Relaxed structures: F-43m InSb(110) on Pnma Ca3SiO(001)

2 cells of InSb(110) on 1 of Ca3SiO(001), with [001] along [100]; the film is strained by +1.6% and +1.6% in the plane and −1.1% along its normal. The learned potential PET-MAD placed the film on the substrate, for up to three pairs of terminations. DFT then relaxed up to 6 Å on each side of the interface, with the rest of the substrate held and the rest of the film rigid, and the same atoms of each slab alone.

The interface (42 Ca, 20 In, 14 O, 20 Sb and 14 Si atoms), relaxed in r2SCAN+rVV10:
110
Lattice="6.6321 0 0 0 9.3745 0 0 0 57.6" pbc="T T F"
Ca 1.152 0.004 6.505
Ca 1.152 4.689 6.504
Ca 3.467 7.03 7.574
O 3.128 4.707 7.701
O 3.129 9.352 7.701
Ca 3.38 2.344 7.754
Si 0.096 2.345 7.875
Si 0.126 7.03 7.94
Ca 5.114 4.732 9.16
Ca 5.112 9.329 9.161
Ca 1.83 4.803 9.591
Ca 1.83 9.254 9.592
Ca 6.631 2.343 10.891
Si 3.334 2.347 11.045
Si 3.387 7.031 11.048
O 0.003 0.012 11.064
O 0.004 4.675 11.064
Ca 6.562 7.031 11.195
Ca 1.614 0.155 12.738
Ca 4.93 0.155 12.65
Ca 1.614 4.532 12.738
Ca 4.93 4.532 12.65
Ca 3.313 7.031 14.139
O 3.316 0 14.357
Si 6.616 2.344 14.354
O 3.316 4.687 14.357
Si 0.016 7.031 14.36
Ca 3.319 2.344 14.575
Ca 5.019 4.842 15.976
Ca 5.019 9.219 15.976
Ca 1.702 4.842 16.064
Ca 1.702 9.219 16.064
Ca 0.003 2.344 17.465
O 0 0 17.683
Si 3.3 2.344 17.686
O 0 4.687 17.683
Si 3.333 7.031 17.68
Ca 6.629 7.031 17.901
Ca 4.93 0.155 19.302
Ca 4.93 4.532 19.302
Ca 1.614 0.155 19.39
Ca 1.614 4.532 19.39
Ca 3.313 7.031 20.791
O 3.316 0 21.009
Si 6.616 2.344 21.006
O 3.316 4.687 21.009
Si 0.016 7.031 21.012
Ca 3.319 2.344 21.227
Ca 5.019 4.842 22.628
Ca 5.019 9.219 22.628
Ca 1.702 4.842 22.716
Ca 1.702 9.219 22.716
Ca 0.056 2.343 24.113
Si 3.231 2.344 24.294
O 6.624 4.689 24.327
Si 3.3 7.031 24.311
O 6.624 9.372 24.327
Ca 0.004 7.03 24.495
Ca 4.768 0.133 25.802
Ca 4.77 4.555 25.805
Ca 1.477 0.093 26.209
Ca 1.479 4.593 26.208
O 3.366 0.008 27.451
O 3.366 4.68 27.452
Si 6.344 2.34 27.609
Ca 3.123 7.031 27.593
Si 6.386 7.025 27.553
Ca 3.078 2.343 27.912
Ca 5.109 4.73 29.072
Ca 5.112 9.322 29.07
In 0.748 7.012 30.113
In 0.604 2.325 30.213
Sb 2.288 0.018 30.522
Sb 2.287 4.624 30.524
Sb 5.602 7.002 32.53
Sb 5.539 2.314 32.602
In 3.911 4.68 32.795
In 3.91 9.322 32.794
In 0.545 2.314 34.985
Sb 2.176 4.658 34.985
In 0.545 7.001 34.985
Sb 2.176 9.345 34.985
Sb 5.492 2.314 37.269
In 3.861 4.658 37.268
Sb 5.492 7.002 37.269
In 3.861 9.345 37.268
In 0.545 2.314 39.551
Sb 2.176 4.658 39.552
In 0.545 7.001 39.551
Sb 2.176 9.345 39.552
Sb 5.492 2.314 41.835
In 3.861 4.658 41.835
Sb 5.492 7.002 41.835
In 3.861 9.345 41.835
In 0.545 2.314 44.118
Sb 2.176 4.658 44.118
In 0.545 7.001 44.118
Sb 2.176 9.345 44.118
Sb 5.492 2.314 46.401
In 3.861 4.658 46.401
Sb 5.492 7.002 46.401
In 3.861 9.345 46.401
In 0.5 2.318 48.737
Sb 2.127 4.662 48.659
In 0.5 7.006 48.737
Sb 2.127 9.349 48.659
In 4.332 4.663 50.388
In 4.332 9.35 50.388
Sb 5.677 2.32 51.193
Sb 5.677 7.007 51.193

The strained slab of F-43m InSb(110) alone (20 In and 20 Sb atoms), relaxed in r2SCAN+rVV10:
40
Lattice="6.6321 0 0 0 9.3745 0 0 0 34.56" pbc="T T F"
Sb 2.286 4.648 6.76
Sb 2.285 9.335 6.761
In 0.932 2.305 7.578
In 0.932 6.991 7.579
In 3.72 4.647 9.221
In 3.72 9.334 9.221
Sb 5.358 2.303 9.315
Sb 5.358 6.99 9.315
In 0.462 2.299 11.572
Sb 2.092 4.644 11.572
In 0.462 6.987 11.572
Sb 2.092 9.331 11.572
Sb 5.409 2.3 13.855
In 3.778 4.643 13.855
Sb 5.409 6.987 13.855
In 3.778 9.33 13.855
In 0.462 2.299 16.138
Sb 2.092 4.644 16.138
In 0.462 6.987 16.138
Sb 2.092 9.331 16.138
Sb 5.409 2.3 18.421
In 3.778 4.643 18.421
Sb 5.409 6.987 18.421
In 3.778 9.33 18.421
In 0.462 2.299 20.704
Sb 2.092 4.644 20.704
In 0.462 6.987 20.704
Sb 2.092 9.331 20.704
Sb 5.409 2.3 22.988
In 3.778 4.643 22.988
Sb 5.409 6.987 22.988
In 3.778 9.33 22.988
Sb 2.044 4.648 25.246
Sb 2.044 9.335 25.246
In 0.417 2.304 25.323
In 0.417 6.991 25.323
In 4.249 4.648 26.974
In 4.249 9.336 26.974
Sb 5.594 2.305 27.78
Sb 5.594 6.992 27.78

The interface (42 Ca, 20 In, 14 O, 20 Sb and 14 Si atoms), relaxed in r2SCAN+rVV10:
110
Lattice="6.6321 0 0 0 9.3745 0 0 0 60.48" pbc="T T F"
Ca 5.509 0.002 7.927
Ca 5.507 4.69 7.925
Ca 3.151 7.032 8.973
O 3.513 4.712 9.116
O 3.512 9.352 9.118
Ca 3.257 2.344 9.165
Si 6.549 2.344 9.309
Si 6.537 7.031 9.367
Ca 1.56 4.731 10.639
Ca 1.562 9.33 10.641
Ca 4.836 4.816 10.981
Ca 4.836 9.242 10.981
Ca 0.013 2.344 12.324
O 6.618 0.011 12.503
Si 3.271 2.345 12.477
O 6.618 4.675 12.504
Si 3.259 7.034 12.486
Ca 0.081 7.031 12.634
Ca 4.93 0.155 14.087
Ca 4.93 4.532 14.087
Ca 1.614 0.155 14.175
Ca 1.614 4.532 14.175
Ca 3.313 7.031 15.577
O 3.316 0 15.794
Si 6.616 2.344 15.791
O 3.316 4.687 15.794
Si 0.016 7.031 15.797
Ca 3.319 2.344 16.012
Ca 5.019 4.842 17.413
Ca 5.019 9.219 17.413
Ca 1.702 4.842 17.501
Ca 1.702 9.219 17.501
Ca 0.003 2.344 18.903
O 0 0 19.12
Si 3.3 2.344 19.123
O 0 4.687 19.12
Si 3.333 7.031 19.117
Ca 6.629 7.031 19.338
Ca 4.93 0.155 20.739
Ca 4.93 4.532 20.739
Ca 1.614 0.155 20.827
Ca 1.614 4.532 20.827
Ca 3.313 7.031 22.229
O 3.316 0 22.446
Si 6.616 2.344 22.443
O 3.316 4.687 22.446
Si 0.016 7.031 22.449
Ca 3.319 2.344 22.664
Ca 5.019 4.842 24.065
Ca 5.019 9.219 24.065
Ca 1.702 4.842 24.153
Ca 1.702 9.219 24.153
Ca 6.574 2.344 25.549
Si 3.393 2.344 25.739
O 0.019 4.689 25.762
Si 3.369 7.031 25.764
O 0.019 9.373 25.762
Ca 6.619 7.031 25.936
Ca 1.823 0.138 27.294
Ca 1.821 4.55 27.296
Ca 5.104 0.09 27.596
Ca 5.102 4.597 27.594
O 3.26 0.01 28.906
O 3.26 4.678 28.906
Si 0.24 7.028 29.002
Si 0.267 2.342 29.059
Ca 3.519 7.031 29.065
Ca 3.567 2.344 29.37
Ca 1.509 4.728 30.534
Ca 1.509 9.329 30.532
In 5.884 7.022 31.567
In 6.018 2.334 31.669
Sb 4.337 0.025 31.976
Sb 4.338 4.639 31.977
Sb 1.024 7.017 33.986
Sb 1.085 2.329 34.056
In 2.715 4.696 34.249
In 2.716 9.337 34.249
In 6.079 2.329 36.44
Sb 4.449 4.673 36.44
In 6.079 7.016 36.44
Sb 4.449 9.36 36.44
Sb 1.133 2.329 38.723
In 2.763 4.673 38.723
Sb 1.133 7.017 38.723
In 2.763 9.36 38.723
In 6.079 2.329 41.006
Sb 4.449 4.673 41.006
In 6.079 7.016 41.006
Sb 4.449 9.36 41.006
Sb 1.133 2.329 43.29
In 2.763 4.673 43.289
Sb 1.133 7.017 43.29
In 2.763 9.36 43.289
In 6.079 2.329 45.573
Sb 4.449 4.673 45.573
In 6.079 7.016 45.573
Sb 4.449 9.36 45.573
Sb 1.133 2.329 47.856
In 2.763 4.673 47.856
Sb 1.133 7.017 47.856
In 2.763 9.36 47.856
Sb 4.497 4.677 50.114
Sb 4.497 9.364 50.114
In 6.124 2.333 50.191
In 6.124 7.021 50.191
In 2.292 4.678 51.843
In 2.292 9.365 51.843
Sb 0.948 2.335 52.648
Sb 0.948 7.022 52.648

The interface (42 Ca, 20 In, 14 O, 20 Sb and 14 Si atoms), relaxed in r2SCAN+rVV10:
110
Lattice="6.6321 0 0 0 9.3745 0 0 0 60.48" pbc="T T F"
Ca 5.651 0.018 7.936
Ca 1.009 4.676 7.949
Ca 3.315 7.035 9.014
O 3.01 4.701 9.114
O 3.633 9.357 9.105
Ca 3.313 2.338 9.171
Si 0.01 2.345 9.335
Si 0.014 7.04 9.376
Ca 5.03 4.746 10.633
Ca 1.641 9.314 10.686
Ca 1.762 4.786 11.017
Ca 4.912 9.264 10.976
Ca 0.006 2.345 12.342
O 0.01 0.011 12.521
Si 3.304 2.343 12.482
O 6.614 4.675 12.517
Si 3.326 7.037 12.487
Ca 0.006 7.029 12.655
Ca 4.93 0.155 14.099
Ca 4.93 4.532 14.099
Ca 1.614 0.155 14.187
Ca 1.614 4.532 14.187
Ca 3.313 7.031 15.589
O 3.316 0 15.806
Si 6.616 2.344 15.803
O 3.316 4.687 15.806
Si 0.016 7.031 15.809
Ca 3.319 2.344 16.024
Ca 5.019 4.842 17.425
Ca 5.019 9.219 17.425
Ca 1.702 4.842 17.513
Ca 1.702 9.219 17.513
Ca 0.003 2.344 18.915
O 0 0 19.132
Si 3.3 2.344 19.135
O 0 4.687 19.132
Si 3.333 7.031 19.129
Ca 6.629 7.031 19.35
Ca 1.614 0.155 20.839
Ca 4.93 0.155 20.751
Ca 1.614 4.532 20.839
Ca 4.93 4.532 20.751
Ca 3.313 7.031 22.241
O 3.316 0 22.458
Si 6.616 2.344 22.455
O 3.316 4.687 22.458
Si 0.016 7.031 22.461
Ca 3.319 2.344 22.676
Ca 5.019 4.842 24.077
Ca 5.019 9.219 24.077
Ca 1.702 4.842 24.165
Ca 1.702 9.219 24.165
Ca 0.054 2.344 25.565
Si 3.23 2.343 25.745
O 6.623 4.689 25.776
Si 3.299 7.031 25.761
O 6.623 9.371 25.776
Ca 0.004 7.03 25.943
Ca 4.768 0.128 27.252
Ca 4.767 4.559 27.253
Ca 1.478 0.091 27.655
Ca 1.476 4.594 27.659
O 3.365 0.008 28.9
O 3.364 4.68 28.902
Ca 3.119 7.032 29.05
Si 6.383 7.024 29.003
Si 6.343 2.338 29.056
Ca 3.077 2.341 29.354
Ca 5.107 4.726 30.521
Ca 5.112 9.323 30.52
In 0.742 7.007 31.565
In 0.605 2.321 31.659
Sb 2.285 0.01 31.969
Sb 2.284 4.621 31.973
Sb 5.538 2.308 34.048
Sb 5.597 6.997 33.98
In 3.908 4.673 34.244
In 3.906 9.318 34.242
In 0.542 2.308 36.434
Sb 2.172 4.652 36.434
In 0.542 6.995 36.434
Sb 2.172 9.34 36.434
Sb 5.488 2.309 38.717
In 3.858 4.652 38.717
Sb 5.488 6.996 38.717
In 3.858 9.339 38.717
In 0.542 2.308 41
Sb 2.172 4.652 41
In 0.542 6.995 41
Sb 2.172 9.34 41
Sb 5.488 2.309 43.283
In 3.858 4.652 43.283
Sb 5.488 6.996 43.283
In 3.858 9.339 43.283
In 0.542 2.308 45.566
Sb 2.172 4.652 45.566
In 0.542 6.995 45.566
Sb 2.172 9.34 45.566
Sb 5.488 2.309 47.849
In 3.858 4.652 47.849
Sb 5.488 6.996 47.849
In 3.858 9.339 47.849
Sb 2.124 4.656 50.107
Sb 2.124 9.344 50.107
In 0.497 2.313 50.185
In 0.497 7 50.185
In 4.329 4.657 51.836
In 4.329 9.345 51.836
Sb 5.673 2.314 52.641
Sb 5.673 7.001 52.641
